Relaxed structures from a DFT study of hexafluoroacetylacetone (enol) adsorbed on bare rutile SnO2(110)

They can include metastable forms and reference structures, such as a clean host or a free molecule. Learned potentials proposed many of the starting structures, and made any amorphous part.

A slab (C5F6H2O98Sn48), relaxed in r2SCAN+rVV10 with the first 72 atoms held:
159
Lattice="11.7086 0 0 4.0184 10.9974 0 0 0 34" pbc="T T F"
O 7.163 0.916 5
O 9.784 2.749 5
O 12.405 4.582 5
O 3.318 6.415 5
O 5.939 8.248 5
O 8.56 10.081 5
Sn 5.852 0 6.164
Sn 8.473 1.833 6.164
Sn 11.095 3.666 6.164
Sn 13.716 5.498 6.164
Sn 4.628 7.331 6.164
Sn 7.25 9.164 6.164
O 9.682 0.104 6.285
O 4.644 1.728 6.286
O 12.303 1.937 6.285
O 7.265 3.561 6.286
O 3.216 3.77 6.285
O 9.886 5.394 6.286
O 5.837 5.603 6.285
O 12.507 7.226 6.286
O 8.458 7.436 6.285
O 3.42 9.059 6.286
O 11.079 9.269 6.285
O 6.041 10.892 6.286
Sn 11.706 0 6.57
Sn 2.619 1.833 6.57
Sn 5.24 3.666 6.57
Sn 7.861 5.498 6.57
Sn 10.482 7.331 6.57
Sn 13.104 9.164 6.57
O 7.163 0.916 7.616
O 9.784 2.749 7.616
O 12.405 4.582 7.616
O 3.318 6.415 7.616
O 5.939 8.248 7.616
O 8.56 10.08 7.616
O 11.706 0 8.556
O 2.619 1.833 8.556
O 5.24 3.666 8.556
O 7.861 5.499 8.556
O 10.482 7.332 8.556
O 13.103 9.165 8.556
Sn 7.163 0.916 9.634
Sn 9.784 2.749 9.634
Sn 12.405 4.582 9.634
Sn 3.317 6.415 9.634
Sn 5.939 8.248 9.634
Sn 8.56 10.081 9.634
O 9.226 0.756 9.745
O 5.099 1.077 9.744
O 11.848 2.589 9.745
O 7.72 2.91 9.744
O 2.76 4.421 9.745
O 10.341 4.743 9.744
O 5.381 6.254 9.745
O 12.962 6.576 9.744
O 8.002 8.087 9.745
O 3.875 8.409 9.744
O 10.623 9.92 9.745
O 6.496 10.242 9.744
Sn 1.308 0.916 9.898
Sn 3.929 2.749 9.898
Sn 6.551 4.582 9.898
Sn 9.172 6.415 9.898
Sn 11.793 8.248 9.898
Sn 14.414 10.081 9.898
O 11.706 0 11.166
O 2.619 1.833 11.166
O 5.24 3.666 11.166
O 7.861 5.498 11.166
O 10.482 7.331 11.166
O 13.104 9.164 11.166
O 7.157 0.929 11.715
O 9.813 2.755 11.73
O 12.408 4.566 11.746
O 3.304 6.387 11.724
O 5.936 8.258 11.716
O 8.552 10.092 11.719
Sn 5.855 0 12.983
Sn 8.485 1.839 12.981
Sn 13.698 5.487 13.04
Sn 4.621 7.328 12.969
Sn 7.249 9.162 12.989
O 9.639 0.154 13.131
O 7.308 3.51 13.119
Sn 11.104 3.675 13.064
O 5.801 5.664 13.121
O 12.541 7.175 13.145
O 8.416 7.495 13.131
O 3.454 9 13.115
O 11.039 9.328 13.129
O 4.677 1.674 13.167
Sn 2.617 1.829 13.241
O 12.274 1.982 13.181
Sn 5.253 3.673 13.214
O 3.184 3.811 13.186
O 9.921 5.346 13.153
Sn 7.864 5.502 13.248
O 6.082 10.839 13.155
Sn 15.716 10.988 13.227
Sn 10.482 7.334 13.253
Sn 13.101 9.161 13.251
O 7.157 0.916 14.317
O 9.758 2.735 14.34
O 3.333 6.438 14.318
O 5.933 8.251 14.329
O 8.561 10.077 14.328
O 12.412 4.59 14.406
O 5.316 3.685 15.225
O 4.006 10.914 15.237
O 2.638 1.783 15.306
O 7.836 5.531 15.265
O 10.458 7.381 15.268
O 13.095 9.165 15.27
Sn 7.159 0.915 16.299
Sn 3.322 6.421 16.301
Sn 5.936 8.252 16.314
Sn 8.567 10.068 16.31
O 11.807 2.576 16.423
Sn 9.776 2.746 16.35
O 2.793 4.467 16.437
Sn 3.988 2.802 16.527
Sn 12.411 4.57 16.487
O 10.347 4.68 16.473
O 9.175 0.796 16.566
Sn 1.233 0.882 16.602
O 5.109 1.034 16.552
O 7.733 2.847 16.577
O 5.346 6.305 16.614
O 13.036 6.537 16.568
O 7.95 8.148 16.62
O 3.922 8.359 16.616
O 10.578 9.989 16.632
O 6.537 10.219 16.606
Sn 6.582 4.596 16.718
Sn 9.188 6.398 16.706
Sn 11.801 8.23 16.724
Sn 14.386 10.069 16.723
O 5.239 3.615 17.844
O 11.706 0.009 17.864
O 2.612 1.923 17.857
O 7.872 5.502 17.893
O 10.481 7.322 17.88
O 13.088 9.169 17.9
O 12.462 4.426 18.51
F 9.816 2.795 18.646
H 4.161 3.366 19.184
C 2.55 2.235 19.288
C 12.083 3.415 19.262
F 4.483 0.879 19.55
O 3.252 3.372 19.574
F 6.586 10.865 19.643
C 1.121 2.389 19.702
C 10.627 3.453 19.677
F 10.133 4.661 19.762
C 3.203 1.008 19.964
H 0.679 1.634 20.335
F 10.332 2.76 20.759
F 3.206 1.125 21.288

A slab (C5F6H2O98Sn48), relaxed in r2SCAN+rVV10 with the first 72 atoms held:
159
Lattice="11.7086 0 0 4.0184 10.9974 0 0 0 34" pbc="T T F"
O 7.163 0.916 5
O 9.784 2.749 5
O 12.405 4.582 5
O 3.318 6.415 5
O 5.939 8.248 5
O 8.56 10.081 5
Sn 5.852 0 6.164
Sn 8.473 1.833 6.164
Sn 11.095 3.666 6.164
Sn 13.716 5.498 6.164
Sn 4.628 7.331 6.164
Sn 7.25 9.164 6.164
O 9.682 0.104 6.285
O 4.644 1.728 6.286
O 12.303 1.937 6.285
O 7.265 3.561 6.286
O 3.216 3.77 6.285
O 9.886 5.394 6.286
O 5.837 5.603 6.285
O 12.507 7.226 6.286
O 8.458 7.436 6.285
O 3.42 9.059 6.286
O 11.079 9.269 6.285
O 6.041 10.892 6.286
Sn 11.706 0 6.57
Sn 2.619 1.833 6.57
Sn 5.24 3.666 6.57
Sn 7.861 5.498 6.57
Sn 10.482 7.331 6.57
Sn 13.104 9.164 6.57
O 7.163 0.916 7.616
O 9.784 2.749 7.616
O 12.405 4.582 7.616
O 3.318 6.415 7.616
O 5.939 8.248 7.616
O 8.56 10.08 7.616
O 11.706 0 8.556
O 2.619 1.833 8.556
O 5.24 3.666 8.556
O 7.861 5.499 8.556
O 10.482 7.332 8.556
O 13.103 9.165 8.556
Sn 7.163 0.916 9.634
Sn 9.784 2.749 9.634
Sn 12.405 4.582 9.634
Sn 3.317 6.415 9.634
Sn 5.939 8.248 9.634
Sn 8.56 10.081 9.634
O 9.226 0.756 9.745
O 5.099 1.077 9.744
O 11.848 2.589 9.745
O 7.72 2.91 9.744
O 2.76 4.421 9.745
O 10.341 4.743 9.744
O 5.381 6.254 9.745
O 12.962 6.576 9.744
O 8.002 8.087 9.745
O 3.875 8.409 9.744
O 10.623 9.92 9.745
O 6.496 10.242 9.744
Sn 1.308 0.916 9.898
Sn 3.929 2.749 9.898
Sn 6.551 4.582 9.898
Sn 9.172 6.415 9.898
Sn 11.793 8.248 9.898
Sn 14.414 10.081 9.898
O 11.706 0 11.166
O 2.619 1.833 11.166
O 5.24 3.666 11.166
O 7.861 5.498 11.166
O 10.482 7.331 11.166
O 13.104 9.164 11.166
O 7.134 0.912 11.723
O 9.794 2.742 11.716
O 12.41 4.573 11.718
O 3.325 6.408 11.715
O 5.953 8.275 11.73
O 8.546 10.087 11.746
Sn 8.467 1.828 12.968
Sn 11.094 3.666 12.989
Sn 13.717 5.501 12.981
Sn 4.638 7.338 12.98
Sn 9.854 10.984 13.036
O 9.636 0.157 13.114
O 7.31 3.506 13.122
O 9.929 5.335 13.131
O 5.804 5.66 13.121
O 12.548 7.169 13.131
O 3.452 9.001 13.13
Sn 7.262 9.173 13.062
O 11.041 9.319 13.146
O 4.671 1.679 13.175
O 12.271 1.994 13.165
Sn 5.248 3.672 13.221
O 3.173 3.82 13.158
Sn 7.865 5.5 13.244
O 8.425 7.489 13.152
Sn 13.1 9.163 13.25
O 6.075 10.853 13.189
Sn 15.713 10.992 13.221
Sn 2.62 1.835 13.254
Sn 10.484 7.33 13.252
O 7.183 0.924 14.318
O 9.787 2.741 14.326
O 12.406 4.582 14.328
O 3.314 6.407 14.317
O 5.919 8.232 14.334
O 8.571 10.089 14.413
O 11.622 0.008 15.227
O 5.269 3.707 15.225
O 2.603 1.873 15.328
O 7.889 5.474 15.258
O 10.517 7.298 15.268
O 13.097 9.161 15.27
Sn 7.172 0.923 16.297
Sn 9.791 2.744 16.31
Sn 12.399 4.592 16.31
Sn 3.32 6.405 16.301
Sn 5.931 8.239 16.338
O 6.473 10.202 16.43
O 5.155 1.088 16.511
O 5.333 6.292 16.544
O 7.947 8.121 16.503
Sn 8.552 10.089 16.494
O 9.197 0.813 16.616
Sn 1.244 0.854 16.575
O 11.839 2.631 16.594
Sn 4.009 2.796 16.612
O 7.768 2.86 16.595
O 2.719 4.445 16.595
O 10.386 4.673 16.619
O 13.013 6.512 16.615
O 3.893 8.344 16.57
O 10.612 10.005 16.582
Sn 6.582 4.609 16.702
Sn 9.17 6.437 16.705
Sn 11.782 8.26 16.721
Sn 14.39 10.054 16.723
O 5.241 3.707 17.844
O 2.642 1.768 17.877
O 7.88 5.505 17.882
O 10.478 7.339 17.881
O 13.1 9.147 17.903
O 4.025 10.993 17.851
F 5.985 8.157 18.642
O 8.397 10.246 18.553
C 7.272 10.114 19.249
C 2.845 1.532 19.296
H 4.684 1.073 19.405
O 4.141 1.847 19.626
F 2.288 3.813 19.64
C 6.891 8.706 19.639
C 2.47 0.126 19.652
F 12.373 2.381 19.679
F 7.902 7.878 19.68
C 1.955 2.567 20.011
H 5.602 10.941 20.241
F 6.184 8.623 20.75
F 2.063 2.474 21.333

A slab (C5F6H2O98Sn48), relaxed in r2SCAN+rVV10 with the first 72 atoms held:
159
Lattice="11.7086 0 0 4.0184 10.9974 0 0 0 34" pbc="T T F"
O 7.163 0.916 5
O 9.784 2.749 5
O 12.405 4.582 5
O 3.318 6.415 5
O 5.939 8.248 5
O 8.56 10.081 5
Sn 5.852 0 6.164
Sn 8.473 1.833 6.164
Sn 11.095 3.666 6.164
Sn 13.716 5.498 6.164
Sn 4.628 7.331 6.164
Sn 7.25 9.164 6.164
O 9.682 0.104 6.285
O 4.644 1.728 6.286
O 12.303 1.937 6.285
O 7.265 3.561 6.286
O 3.216 3.77 6.285
O 9.886 5.394 6.286
O 5.837 5.603 6.285
O 12.507 7.226 6.286
O 8.458 7.436 6.285
O 3.42 9.059 6.286
O 11.079 9.269 6.285
O 6.041 10.892 6.286
Sn 11.706 0 6.57
Sn 2.619 1.833 6.57
Sn 5.24 3.666 6.57
Sn 7.861 5.498 6.57
Sn 10.482 7.331 6.57
Sn 13.104 9.164 6.57
O 7.163 0.916 7.616
O 9.784 2.749 7.616
O 12.405 4.582 7.616
O 3.318 6.415 7.616
O 5.939 8.248 7.616
O 8.56 10.08 7.616
O 11.706 0 8.556
O 2.619 1.833 8.556
O 5.24 3.666 8.556
O 7.861 5.499 8.556
O 10.482 7.332 8.556
O 13.103 9.165 8.556
Sn 7.163 0.916 9.634
Sn 9.784 2.749 9.634
Sn 12.405 4.582 9.634
Sn 3.317 6.415 9.634
Sn 5.939 8.248 9.634
Sn 8.56 10.081 9.634
O 9.226 0.756 9.745
O 5.099 1.077 9.744
O 11.848 2.589 9.745
O 7.72 2.91 9.744
O 2.76 4.421 9.745
O 10.341 4.743 9.744
O 5.381 6.254 9.745
O 12.962 6.576 9.744
O 8.002 8.087 9.745
O 3.875 8.409 9.744
O 10.623 9.92 9.745
O 6.496 10.242 9.744
Sn 1.308 0.916 9.898
Sn 3.929 2.749 9.898
Sn 6.551 4.582 9.898
Sn 9.172 6.415 9.898
Sn 11.793 8.248 9.898
Sn 14.414 10.081 9.898
O 11.706 0 11.166
O 2.619 1.833 11.166
O 5.24 3.666 11.166
O 7.861 5.498 11.166
O 10.482 7.331 11.166
O 13.104 9.164 11.166
O 7.162 0.913 11.721
O 9.778 2.743 11.72
O 12.395 4.611 11.71
O 3.324 6.452 11.729
O 5.916 8.266 11.743
O 8.547 10.07 11.731
Sn 5.84 0.001 12.983
Sn 8.464 1.837 12.992
Sn 11.091 3.669 12.976
Sn 2.015 5.51 12.978
Sn 7.235 9.158 13.039
O 4.681 1.674 13.141
O 12.265 2.005 13.09
O 7.301 3.506 13.145
O 3.177 3.829 13.11
O 9.92 5.336 13.142
O 5.798 5.656 13.14
Sn 4.64 7.347 13.066
O 8.418 7.488 13.116
Sn 11.711 0.017 13.214
O 9.63 0.157 13.156
Sn 2.618 1.846 13.239
Sn 5.234 3.672 13.246
O 12.539 7.19 13.19
Sn 10.467 7.333 13.228
O 3.436 9.021 13.197
O 11.046 9.329 13.15
O 6.082 10.85 13.155
Sn 7.853 5.505 13.252
Sn 13.093 9.174 13.25
O 7.164 0.905 14.336
O 9.786 2.733 14.336
O 12.402 4.562 14.301
O 3.304 6.383 14.325
O 8.6 10.069 14.347
O 5.981 8.239 14.399
O 11.687 0.146 15.209
O 10.401 7.366 15.241
O 2.612 1.899 15.252
O 5.245 3.647 15.263
O 7.862 5.496 15.269
O 13.017 9.253 15.354
O 3.873 8.437 16.216
Sn 7.146 0.94 16.316
Sn 9.777 2.749 16.322
Sn 12.387 4.582 16.283
Sn 3.274 6.458 16.33
Sn 8.565 10.079 16.334
O 12.919 6.54 16.401
O 5.301 6.314 16.511
Sn 5.906 8.283 16.488
O 6.544 10.249 16.488
O 5.132 1.019 16.602
O 11.792 2.658 16.617
O 7.763 2.86 16.601
O 2.682 4.505 16.592
O 10.361 4.703 16.586
O 7.966 8.173 16.648
Sn 11.729 8.194 16.613
Sn 14.5 10.13 16.553
O 9.171 0.774 16.679
Sn 1.353 0.966 16.679
Sn 3.922 2.795 16.716
Sn 6.518 4.623 16.7
Sn 9.128 6.424 16.727
O 10.635 9.986 16.705
O 11.716 0.032 17.801
O 2.619 1.882 17.88
O 5.247 3.677 17.882
O 7.831 5.506 17.89
O 10.476 7.356 17.865
O 13.446 8.812 17.95
O 3.195 6.95 18.434
H 4.186 7.168 18.556
O 5.415 8.125 18.565
C 14.19 8.12 18.947
F 12.531 6.475 19.422
C 4.794 8.965 19.398
F 6.695 10.357 19.389
C 3.472 8.994 19.638
C 13.191 7.505 19.963
C 5.744 9.839 20.192
H 14.785 9.712 20.342
F 12.308 8.423 20.359
F 5.128 10.847 20.809
F 13.843 7.051 21.035
F 6.377 9.105 21.122

A slab (C5F6H2O98Sn48), relaxed in r2SCAN+rVV10 with the first 72 atoms held:
159
Lattice="11.7086 0 0 4.0184 10.9974 0 0 0 34" pbc="T T F"
O 7.163 0.916 5
O 9.784 2.749 5
O 12.405 4.582 5
O 3.318 6.415 5
O 5.939 8.248 5
O 8.56 10.081 5
Sn 5.852 0 6.164
Sn 8.473 1.833 6.164
Sn 11.095 3.666 6.164
Sn 13.716 5.498 6.164
Sn 4.628 7.331 6.164
Sn 7.25 9.164 6.164
O 9.682 0.104 6.285
O 4.644 1.728 6.286
O 12.303 1.937 6.285
O 7.265 3.561 6.286
O 3.216 3.77 6.285
O 9.886 5.394 6.286
O 5.837 5.603 6.285
O 12.507 7.226 6.286
O 8.458 7.436 6.285
O 3.42 9.059 6.286
O 11.079 9.269 6.285
O 6.041 10.892 6.286
Sn 11.706 0 6.57
Sn 2.619 1.833 6.57
Sn 5.24 3.666 6.57
Sn 7.861 5.498 6.57
Sn 10.482 7.331 6.57
Sn 13.104 9.164 6.57
O 7.163 0.916 7.616
O 9.784 2.749 7.616
O 12.405 4.582 7.616
O 3.318 6.415 7.616
O 5.939 8.248 7.616
O 8.56 10.08 7.616
O 11.706 0 8.556
O 2.619 1.833 8.556
O 5.24 3.666 8.556
O 7.861 5.499 8.556
O 10.482 7.332 8.556
O 13.103 9.165 8.556
Sn 7.163 0.916 9.634
Sn 9.784 2.749 9.634
Sn 12.405 4.582 9.634
Sn 3.317 6.415 9.634
Sn 5.939 8.248 9.634
Sn 8.56 10.081 9.634
O 9.226 0.756 9.745
O 5.099 1.077 9.744
O 11.848 2.589 9.745
O 7.72 2.91 9.744
O 2.76 4.421 9.745
O 10.341 4.743 9.744
O 5.381 6.254 9.745
O 12.962 6.576 9.744
O 8.002 8.087 9.745
O 3.875 8.409 9.744
O 10.623 9.92 9.745
O 6.496 10.242 9.744
Sn 1.308 0.916 9.898
Sn 3.929 2.749 9.898
Sn 6.551 4.582 9.898
Sn 9.172 6.415 9.898
Sn 11.793 8.248 9.898
Sn 14.414 10.081 9.898
O 11.706 0 11.166
O 2.619 1.833 11.166
O 5.24 3.666 11.166
O 7.861 5.498 11.166
O 10.482 7.331 11.166
O 13.104 9.164 11.166
O 7.171 0.907 11.717
O 9.79 2.739 11.716
O 12.426 4.58 11.721
O 3.329 6.432 11.74
O 5.92 8.244 11.739
O 8.539 10.078 11.72
Sn 8.473 1.832 12.985
Sn 11.1 3.67 12.973
Sn 2.022 5.508 13.016
Sn 7.236 9.153 13.012
Sn 9.865 10.993 12.976
O 4.689 1.672 13.116
O 7.308 3.5 13.127
O 3.185 3.824 13.14
O 9.927 5.335 13.121
O 12.539 7.171 13.13
Sn 4.628 7.33 13.069
O 8.421 7.485 13.148
O 11.031 9.323 13.118
Sn 11.706 0.003 13.243
O 9.647 0.162 13.157
Sn 2.628 1.837 13.22
O 12.264 1.989 13.156
Sn 7.866 5.495 13.246
O 5.806 5.65 13.166
Sn 10.481 7.328 13.247
O 3.452 9.022 13.182
Sn 13.093 9.158 13.223
O 6.068 10.843 13.165
Sn 5.245 3.663 13.25
O 7.166 0.914 14.332
O 9.783 2.751 14.325
O 12.386 4.57 14.322
O 8.566 10.103 14.321
O 3.295 6.409 14.377
O 5.954 8.265 14.369
O 2.658 1.844 15.229
O 13.02 9.187 15.23
O 11.679 0.06 15.308
O 5.286 3.594 15.27
O 7.922 5.43 15.264
O 10.489 7.319 15.264
Sn 7.171 0.906 16.315
Sn 9.777 2.756 16.302
Sn 12.405 4.577 16.305
Sn 8.56 10.09 16.305
O 5.359 6.283 16.412
Sn 3.319 6.417 16.43
Sn 5.943 8.233 16.413
O 3.893 8.399 16.402
O 2.703 4.434 16.499
O 12.973 6.51 16.547
O 8.001 8.159 16.499
O 6.532 10.218 16.538
O 9.22 0.8 16.605
Sn 1.374 0.947 16.593
O 5.147 1.03 16.629
O 11.806 2.61 16.609
O 10.383 4.672 16.634
O 10.59 9.973 16.616
Sn 14.367 10.02 16.574
Sn 3.938 2.767 16.715
O 7.761 2.84 16.658
Sn 6.544 4.601 16.682
Sn 9.171 6.428 16.699
Sn 11.783 8.219 16.725
O 13.134 9.16 17.848
O 2.618 1.803 17.856
O 5.201 3.75 17.89
O 7.812 5.574 17.873
O 10.481 7.31 17.892
O 4.018 10.985 17.884
O 3.42 6.442 18.529
O 5.786 8.252 18.517
H 4.367 10.479 18.628
C 4.149 5.908 19.41
C 6.12 7.401 19.405
F 8.252 8.445 19.441
F 2.536 4.168 19.52
C 5.423 6.286 19.834
C 7.366 7.809 20.212
C 3.433 4.832 20.252
H 5.876 5.694 20.615
F 4.27 3.956 20.802
F 7.972 6.783 20.802
F 2.77 5.454 21.246
F 6.975 8.672 21.173
